Relaxed structures from a DFT study of P at the coincidence interface of Cu(111) with N-terminated WC-type TaN(0001)

They can include metastable forms and reference structures, such as a clean host or a free molecule. Learned potentials proposed many of the starting structures, and made any amorphous part.

A slab (Cu84N36PTa27), relaxed in r2SCAN with the first 30 atoms held:
148
Lattice="7.5849 4.3791 0 -7.5849 4.3791 0 0 0 35.15" pbc="T T F"
Ta 0.838 1.462 13.418
Ta -1.683 2.925 13.418
Ta 3.374 2.925 13.418
Ta -4.218 4.389 13.418
Ta 0.839 4.39 13.418
Ta 5.895 4.39 13.418
Ta -1.69 5.841 13.418
Ta 3.366 5.841 13.418
Ta 0.846 7.304 13.418
N -3.373 2.926 14.565
N 1.684 2.925 14.565
N -0.845 7.305 14.565
N -0.845 1.466 14.683
N -5.901 4.385 14.675
N -0.845 4.385 14.675
N 4.212 4.385 14.675
N -3.373 5.845 14.683
N 1.684 5.845 14.683
Cu 0.448 0.782 16.236
Cu -0.899 2.927 16.236
Cu 4.157 2.927 16.236
Cu -4.612 5.067 16.236
Cu 0.445 5.067 16.236
Cu 5.502 5.067 16.236
Cu -2.08 5.161 16.236
Cu 2.977 5.161 16.236
Cu 1.629 7.306 16.236
Cu -3.373 2.926 16.441
Cu 1.684 2.925 16.441
Cu -0.845 7.305 16.441
P -0.005 0.008 5.433
N -0.742 1.286 6.352
N -6.112 4.386 6.35
N -0.742 7.487 6.352
N -3.393 2.895 6.468
N 1.674 2.912 6.491
N -0.809 4.386 6.468
N 4.228 4.387 6.491
N -3.393 5.878 6.467
N 1.674 5.86 6.492
Ta -1.701 2.947 7.548
Ta 3.373 2.918 7.505
Ta -4.19 4.385 7.547
Ta 0.831 4.385 7.507
Ta -1.701 5.822 7.547
Ta 3.373 5.853 7.506
Ta 0.87 1.519 7.628
Ta 5.835 4.386 7.628
Ta 0.87 7.252 7.627
N -0.853 1.48 9.079
N -3.364 2.941 9.104
N 1.681 2.921 9.119
N -5.886 4.385 9.078
N -0.864 4.385 9.104
N 4.216 4.386 9.119
N -3.364 5.829 9.104
N 1.681 5.849 9.119
N -0.853 7.291 9.079
Ta 0.839 1.464 10.515
Ta -1.69 2.928 10.505
Ta 3.369 2.924 10.508
Ta -4.213 4.385 10.504
Ta 0.839 4.385 10.508
Ta 5.899 4.385 10.515
Ta -1.689 5.843 10.504
Ta 3.37 5.847 10.508
Ta 0.839 7.307 10.515
N -0.845 1.466 11.935
N -3.374 2.925 11.924
N 1.684 2.926 11.924
N -5.901 4.385 11.934
N -0.844 4.386 11.929
N 4.211 4.385 11.929
N -3.374 5.846 11.93
N 1.684 5.844 11.93
N -0.845 7.305 11.929
Cu -5.908 4.386 18.299
Cu -0.852 4.386 18.299
Cu 4.205 4.386 18.299
Cu -2.109 2.176 18.367
Cu 0.392 2.201 18.366
Cu 2.948 2.176 18.368
Cu -3.365 4.402 18.366
Cu 1.692 4.402 18.366
Cu 6.748 4.402 18.366
Cu -2.136 6.58 18.365
Cu 0.419 6.555 18.367
Cu 2.92 6.58 18.365
Cu -0.858 1.468 20.437
Cu 1.668 1.46 20.413
Cu -4.654 3.663 20.413
Cu -2.115 3.659 20.413
Cu 0.402 3.663 20.413
Cu 2.942 3.659 20.413
Cu 5.459 3.663 20.413
Cu -3.386 5.848 20.437
Cu -0.861 5.84 20.413
Cu 1.671 5.848 20.437
Cu 4.196 5.84 20.413
Cu 0.414 8.038 20.413
Cu 0.403 0.739 22.489
Cu -3.39 2.929 22.476
Cu -0.861 2.931 22.489
Cu 1.667 2.929 22.476
Cu 4.195 2.931 22.489
Cu -4.656 5.118 22.489
Cu -2.125 5.118 22.489
Cu 0.401 5.118 22.489
Cu 2.932 5.118 22.489
Cu 5.457 5.118 22.489
Cu -0.861 7.308 22.476
Cu 1.667 7.311 22.489
Cu -2.131 2.201 24.551
Cu 0.4 2.202 24.551
Cu 2.926 2.201 24.551
Cu -5.923 4.39 24.554
Cu -3.394 4.389 24.551
Cu -0.866 4.39 24.554
Cu 1.663 4.389 24.551
Cu 4.191 4.39 24.554
Cu 6.719 4.389 24.551
Cu -2.129 6.581 24.551
Cu 0.398 6.58 24.551
Cu 2.928 6.581 24.551
Cu -0.867 1.473 26.611
Cu 1.661 1.472 26.612
Cu -4.659 3.662 26.612
Cu -2.131 3.662 26.612
Cu 0.397 3.662 26.612
Cu 2.925 3.662 26.612
Cu 5.454 3.662 26.612
Cu -3.395 5.852 26.611
Cu -0.867 5.852 26.612
Cu 1.661 5.852 26.611
Cu 4.19 5.852 26.612
Cu 0.397 8.041 26.612
Cu 0.394 0.742 28.654
Cu -3.398 2.932 28.654
Cu -0.87 2.932 28.654
Cu 1.659 2.932 28.654
Cu 4.187 2.932 28.654
Cu -4.663 5.121 28.654
Cu -2.134 5.122 28.654
Cu 0.394 5.121 28.654
Cu 2.922 5.121 28.654
Cu 5.451 5.121 28.654
Cu -0.87 7.311 28.654
Cu 1.658 7.311 28.654

A slab (Cu84N36PTa27), relaxed in r2SCAN with the first 30 atoms held:
148
Lattice="7.5849 4.3791 0 -7.5849 4.3791 0 0 0 35.15" pbc="T T F"
Ta 0.838 1.462 13.418
Ta -1.683 2.925 13.418
Ta 3.374 2.925 13.418
Ta -4.218 4.389 13.418
Ta 0.839 4.39 13.418
Ta 5.895 4.39 13.418
Ta -1.69 5.841 13.418
Ta 3.366 5.841 13.418
Ta 0.846 7.304 13.418
N -3.373 2.926 14.565
N 1.684 2.925 14.565
N -0.845 7.305 14.565
N -0.845 1.466 14.683
N -5.901 4.385 14.675
N -0.845 4.385 14.675
N 4.212 4.385 14.675
N -3.373 5.845 14.683
N 1.684 5.845 14.683
Cu 0.448 0.782 16.236
Cu -0.899 2.927 16.236
Cu 4.157 2.927 16.236
Cu -4.612 5.067 16.236
Cu 0.445 5.067 16.236
Cu 5.502 5.067 16.236
Cu -2.08 5.161 16.236
Cu 2.977 5.161 16.236
Cu 1.629 7.306 16.236
Cu -3.373 2.926 16.441
Cu 1.684 2.925 16.441
Cu -0.845 7.305 16.441
P -1.689 2.927 5.387
N -0.94 1.63 6.382
N -3.186 2.927 6.382
N -0.94 4.224 6.382
N 1.615 2.928 6.464
N -5.898 4.393 6.462
N 4.244 4.446 6.463
N -3.34 5.788 6.464
N 1.686 5.841 6.461
N -0.853 7.306 6.462
Ta 0.847 1.455 7.528
Ta 3.369 2.925 7.494
Ta -4.229 4.385 7.529
Ta 0.847 4.398 7.528
Ta 5.904 4.375 7.528
Ta 3.355 5.845 7.528
Ta -1.681 5.856 7.529
Ta 0.84 7.306 7.492
Ta -1.687 2.926 7.825
N -0.837 1.452 9.105
N -3.389 2.926 9.105
N 1.689 2.925 9.091
N -5.893 4.399 9.09
N -0.837 4.399 9.104
N 4.209 4.38 9.091
N 1.692 5.831 9.089
N -3.376 5.85 9.091
N -0.861 7.305 9.09
Ta 0.846 1.465 10.505
Ta 3.369 2.926 10.494
Ta -4.219 4.39 10.505
Ta 0.846 4.386 10.505
Ta 5.895 4.38 10.505
Ta 3.366 5.841 10.505
Ta -1.69 5.85 10.505
Ta 0.841 7.305 10.495
Ta -1.688 2.926 10.561
N -0.84 1.458 11.938
N -3.383 2.926 11.932
N 1.683 2.926 11.921
N -5.902 4.384 11.924
N -0.84 4.393 11.938
N 4.212 4.386 11.926
N -3.373 5.845 11.927
N 1.683 5.846 11.925
N -0.844 7.305 11.919
Cu -5.903 4.384 18.298
Cu -0.846 4.384 18.298
Cu 4.211 4.384 18.298
Cu -2.104 2.175 18.366
Cu 0.397 2.2 18.365
Cu 2.953 2.175 18.366
Cu -3.359 4.401 18.366
Cu 1.698 4.401 18.365
Cu 6.754 4.401 18.365
Cu -2.131 6.579 18.365
Cu 0.424 6.554 18.366
Cu 2.926 6.579 18.365
Cu -0.847 1.465 20.435
Cu 1.679 1.457 20.412
Cu -4.643 3.66 20.411
Cu -2.103 3.656 20.412
Cu 0.413 3.66 20.411
Cu 2.953 3.656 20.411
Cu 5.47 3.66 20.411
Cu -3.375 5.845 20.435
Cu -0.849 5.837 20.411
Cu 1.681 5.845 20.435
Cu 4.207 5.837 20.411
Cu 0.425 8.035 20.411
Cu 0.419 0.735 22.487
Cu -3.373 2.925 22.474
Cu -0.845 2.927 22.486
Cu 1.683 2.925 22.474
Cu 4.211 2.927 22.486
Cu -4.64 5.114 22.487
Cu -2.109 5.114 22.487
Cu 0.417 5.114 22.486
Cu 2.948 5.114 22.486
Cu 5.473 5.114 22.487
Cu -0.845 7.304 22.474
Cu 1.683 7.306 22.486
Cu -2.11 2.196 24.549
Cu 0.42 2.196 24.549
Cu 2.946 2.196 24.548
Cu -3.374 4.384 24.549
Cu 1.683 4.384 24.549
Cu 6.74 4.384 24.549
Cu -2.108 6.575 24.549
Cu 0.418 6.575 24.548
Cu 2.948 6.575 24.549
Cu -5.902 4.385 24.551
Cu -0.846 4.385 24.551
Cu 4.211 4.385 24.551
Cu -0.843 1.467 26.608
Cu 1.685 1.467 26.609
Cu -4.636 3.656 26.609
Cu -2.108 3.656 26.609
Cu 0.421 3.656 26.609
Cu 2.949 3.656 26.609
Cu 5.477 3.656 26.609
Cu -3.372 5.846 26.608
Cu -0.844 5.846 26.609
Cu 1.685 5.846 26.608
Cu 4.213 5.846 26.609
Cu 0.421 8.035 26.609
Cu 0.419 0.736 28.65
Cu -3.373 2.926 28.65
Cu -0.845 2.926 28.65
Cu 1.684 2.926 28.65
Cu 4.212 2.926 28.65
Cu -4.637 5.115 28.65
Cu -2.109 5.115 28.65
Cu 0.419 5.115 28.65
Cu 2.948 5.115 28.65
Cu 5.476 5.115 28.65
Cu -0.844 7.305 28.65
Cu 1.684 7.305 28.65

A slab (Cu84N36PTa27), relaxed in r2SCAN with the first 30 atoms held:
148
Lattice="7.5849 4.3791 0 -7.5849 4.3791 0 0 0 35.15" pbc="T T F"
Ta 0.838 1.462 13.418
Ta -1.683 2.925 13.418
Ta 3.374 2.925 13.418
Ta -4.218 4.389 13.418
Ta 0.839 4.39 13.418
Ta 5.895 4.39 13.418
Ta -1.69 5.841 13.418
Ta 3.366 5.841 13.418
Ta 0.846 7.304 13.418
N -3.373 2.926 14.565
N 1.684 2.925 14.565
N -0.845 7.305 14.565
N -0.845 1.466 14.683
N -5.901 4.385 14.675
N -0.845 4.385 14.675
N 4.212 4.385 14.675
N -3.373 5.845 14.683
N 1.684 5.845 14.683
Cu 0.448 0.782 16.236
Cu -0.899 2.927 16.236
Cu 4.157 2.927 16.236
Cu -4.612 5.067 16.236
Cu 0.445 5.067 16.236
Cu 5.502 5.067 16.236
Cu -2.08 5.161 16.236
Cu 2.977 5.161 16.236
Cu 1.629 7.306 16.236
Cu -3.373 2.926 16.441
Cu 1.684 2.925 16.441
Cu -0.845 7.305 16.441
N -0.844 1.464 6.495
N -3.372 2.923 6.495
N 1.684 2.924 6.495
N -5.901 4.383 6.495
N -0.844 4.383 6.495
N 4.213 4.383 6.495
N -3.372 5.843 6.495
N 1.684 5.843 6.495
N -0.844 7.303 6.495
Ta 0.84 1.466 7.538
Ta -1.688 2.926 7.538
Ta 3.368 2.926 7.539
Ta -4.217 4.386 7.538
Ta 0.84 4.386 7.538
Ta 5.896 4.386 7.538
Ta -1.688 5.846 7.538
Ta 3.368 5.846 7.538
Ta 0.84 7.305 7.538
N -0.845 1.466 9.103
N -3.373 2.926 9.103
N 1.683 2.926 9.104
N -5.902 4.386 9.103
N -0.845 4.386 9.103
N 4.211 4.385 9.103
N -3.374 5.845 9.103
N 1.683 5.845 9.103
N -0.845 7.305 9.103
Ta 0.841 1.466 10.509
Ta -1.688 2.925 10.509
Ta 3.369 2.925 10.509
Ta -4.216 4.385 10.509
Ta 0.841 4.385 10.509
Ta 5.897 4.385 10.509
Ta -1.688 5.845 10.509
Ta 3.369 5.845 10.509
Ta 0.84 7.305 10.509
N -0.845 1.466 11.931
N -3.373 2.925 11.925
N 1.683 2.926 11.925
N -5.901 4.385 11.93
N -0.845 4.386 11.93
N 4.212 4.385 11.93
N -3.373 5.845 11.931
N 1.683 5.845 11.931
N -0.844 7.304 11.925
Cu -5.902 4.385 18.299
Cu -0.845 4.385 18.299
Cu 4.212 4.385 18.293
Cu -2.103 2.175 18.366
Cu 0.397 2.201 18.361
Cu 2.953 2.176 18.366
Cu -3.358 4.403 18.362
Cu 1.698 4.401 18.367
Cu 6.755 4.401 18.367
Cu -2.13 6.581 18.367
Cu 0.426 6.554 18.363
Cu 2.926 6.58 18.366
Cu -0.843 1.469 20.434
Cu 1.68 1.461 20.409
Cu -4.641 3.663 20.407
Cu -2.102 3.659 20.408
Cu 0.416 3.66 20.41
Cu 2.958 3.659 20.41
Cu 5.471 3.664 20.41
Cu -3.373 5.846 20.431
Cu -0.847 5.839 20.409
Cu 1.682 5.847 20.434
Cu 4.209 5.838 20.41
Cu 0.427 8.036 20.41
Cu 0.423 0.737 22.485
Cu -3.37 2.929 22.468
Cu -0.843 2.932 22.483
Cu 1.689 2.93 22.472
Cu 4.215 2.929 22.482
Cu -4.636 5.119 22.481
Cu -2.105 5.118 22.481
Cu 0.42 5.116 22.485
Cu 2.95 5.119 22.485
Cu 5.479 5.118 22.485
Cu -0.843 7.308 22.472
Cu 1.689 7.311 22.482
Cu -2.108 2.2 24.543
Cu 0.419 2.202 24.54
Cu 2.949 2.199 24.543
Cu -5.898 4.391 24.547
Cu -3.37 4.388 24.535
Cu -0.843 4.39 24.547
Cu 4.213 4.386 24.542
Cu -2.105 6.579 24.544
Cu 0.425 6.582 24.54
Cu 2.953 6.579 24.544
Cu 1.686 4.388 24.558
Cu 6.742 4.389 24.557
Cu -0.851 1.483 26.607
Cu 1.684 1.477 26.599
Cu 2.956 3.646 26.609
Cu 5.477 3.645 26.608
Cu -4.622 3.667 26.606
Cu -2.113 3.667 26.607
Cu 0.409 3.667 26.609
Cu -3.368 5.841 26.606
Cu 4.218 5.846 26.599
Cu -0.836 5.854 26.598
Cu 1.701 5.863 26.606
Cu 0.441 8.046 26.608
Cu 0.394 0.761 28.635
Cu 1.658 2.95 28.637
Cu 0.454 5.14 28.635
Cu 2.953 5.087 28.635
Cu 5.481 5.086 28.635
Cu -0.81 7.329 28.635
Cu -3.367 2.846 28.677
Cu -0.853 2.939 28.672
Cu 4.216 2.918 28.673
Cu -4.708 5.167 28.676
Cu -2.03 5.164 28.678
Cu 1.702 7.319 28.671
P -3.372 4.392 30.25

A slab (Cu84N36PTa27), relaxed in r2SCAN with the first 30 atoms held:
148
Lattice="7.5849 4.3791 0 -7.5849 4.3791 0 0 0 35.15" pbc="T T F"
Ta 0.838 1.462 13.418
Ta -1.683 2.925 13.418
Ta 3.374 2.925 13.418
Ta -4.218 4.389 13.418
Ta 0.839 4.39 13.418
Ta 5.895 4.39 13.418
Ta -1.69 5.841 13.418
Ta 3.366 5.841 13.418
Ta 0.846 7.304 13.418
N -3.373 2.926 14.565
N 1.684 2.925 14.565
N -0.845 7.305 14.565
N -0.845 1.466 14.683
N -5.901 4.385 14.675
N -0.845 4.385 14.675
N 4.212 4.385 14.675
N -3.373 5.845 14.683
N 1.684 5.845 14.683
Cu 0.448 0.782 16.236
Cu -0.899 2.927 16.236
Cu 4.157 2.927 16.236
Cu -4.612 5.067 16.236
Cu 0.445 5.067 16.236
Cu 5.502 5.067 16.236
Cu -2.08 5.161 16.236
Cu 2.977 5.161 16.236
Cu 1.629 7.306 16.236
Cu -3.373 2.926 16.441
Cu 1.684 2.925 16.441
Cu -0.845 7.305 16.441
N -0.844 1.464 6.495
N -3.372 2.924 6.495
N 1.684 2.924 6.495
N -5.901 4.383 6.495
N -0.844 4.383 6.495
N 4.213 4.383 6.495
N -3.372 5.843 6.495
N 1.684 5.843 6.495
N -0.844 7.303 6.495
Ta 0.84 1.467 7.538
Ta -1.688 2.926 7.538
Ta 3.368 2.926 7.538
Ta -4.217 4.386 7.538
Ta 0.84 4.386 7.538
Ta 5.896 4.386 7.538
Ta -1.688 5.846 7.538
Ta 3.368 5.846 7.538
Ta 0.84 7.306 7.538
N -0.845 1.466 9.102
N -3.374 2.926 9.103
N 1.683 2.926 9.103
N -5.902 4.386 9.103
N -0.845 4.386 9.103
N 4.211 4.386 9.103
N -3.374 5.845 9.103
N 1.683 5.845 9.102
N -0.845 7.305 9.103
Ta 0.841 1.466 10.509
Ta -1.688 2.925 10.509
Ta 3.369 2.925 10.509
Ta -4.216 4.385 10.509
Ta 0.841 4.385 10.509
Ta 5.897 4.385 10.509
Ta -1.688 5.845 10.509
Ta 3.369 5.845 10.509
Ta 0.84 7.305 10.509
N -0.845 1.466 11.931
N -3.373 2.925 11.925
N 1.684 2.925 11.925
N -5.901 4.385 11.93
N -0.845 4.385 11.93
N 4.212 4.385 11.93
N -3.373 5.845 11.931
N 1.683 5.845 11.931
N -0.845 7.304 11.925
Cu -5.901 4.385 18.298
Cu -0.845 4.385 18.298
Cu 4.213 4.386 18.298
Cu -2.102 2.177 18.364
Cu 0.399 2.201 18.366
Cu 2.954 2.175 18.365
Cu -3.356 4.401 18.364
Cu 1.699 4.402 18.366
Cu 6.755 4.401 18.365
Cu -2.129 6.58 18.366
Cu 0.426 6.554 18.366
Cu 2.927 6.58 18.367
Cu -0.845 1.468 20.433
Cu 1.682 1.459 20.415
Cu -4.639 3.663 20.409
Cu -2.101 3.658 20.415
Cu 0.415 3.662 20.409
Cu 2.956 3.657 20.409
Cu 5.473 3.662 20.414
Cu -3.372 5.845 20.433
Cu -0.847 5.837 20.41
Cu 1.683 5.846 20.436
Cu 4.211 5.839 20.409
Cu 0.428 8.037 20.409
Cu 0.42 0.737 22.482
Cu -3.369 2.928 22.476
Cu -0.84 2.93 22.489
Cu 1.685 2.931 22.47
Cu 4.213 2.928 22.482
Cu -4.635 5.116 22.49
Cu -2.104 5.117 22.489
Cu 0.421 5.116 22.488
Cu 2.955 5.117 22.481
Cu 5.477 5.118 22.49
Cu -0.839 7.303 22.47
Cu 1.689 7.312 22.481
Cu 0.427 2.197 24.546
Cu 2.947 2.2 24.545
Cu -5.903 4.39 24.548
Cu 1.691 4.388 24.546
Cu 4.214 4.383 24.548
Cu 6.743 4.384 24.545
Cu -2.105 6.582 24.546
Cu 0.425 6.581 24.546
Cu 2.949 6.577 24.546
Cu -2.106 2.199 24.551
Cu -3.369 4.387 24.551
Cu -0.841 4.388 24.554
Cu -0.832 1.473 26.605
Cu 1.702 1.463 26.616
Cu -4.63 3.653 26.605
Cu -2.103 3.66 26.621
Cu 0.425 3.653 26.605
Cu 2.954 3.66 26.599
Cu 5.482 3.674 26.616
Cu 1.677 5.842 26.613
Cu -3.361 5.854 26.605
Cu -0.845 5.852 26.605
Cu 4.212 5.854 26.605
Cu 0.426 8.038 26.599
Cu 0.452 0.723 28.638
Cu 1.717 2.914 28.637
Cu 4.216 2.962 28.638
Cu 2.927 5.103 28.636
Cu -0.839 7.341 28.637
Cu 1.661 7.294 28.636
Cu -3.435 2.891 28.695
Cu -0.769 2.89 28.695
Cu -4.619 5.113 28.672
Cu 0.413 5.112 28.671
Cu 5.483 5.133 28.672
Cu -2.104 5.2 28.695
P -2.101 3.661 30.274
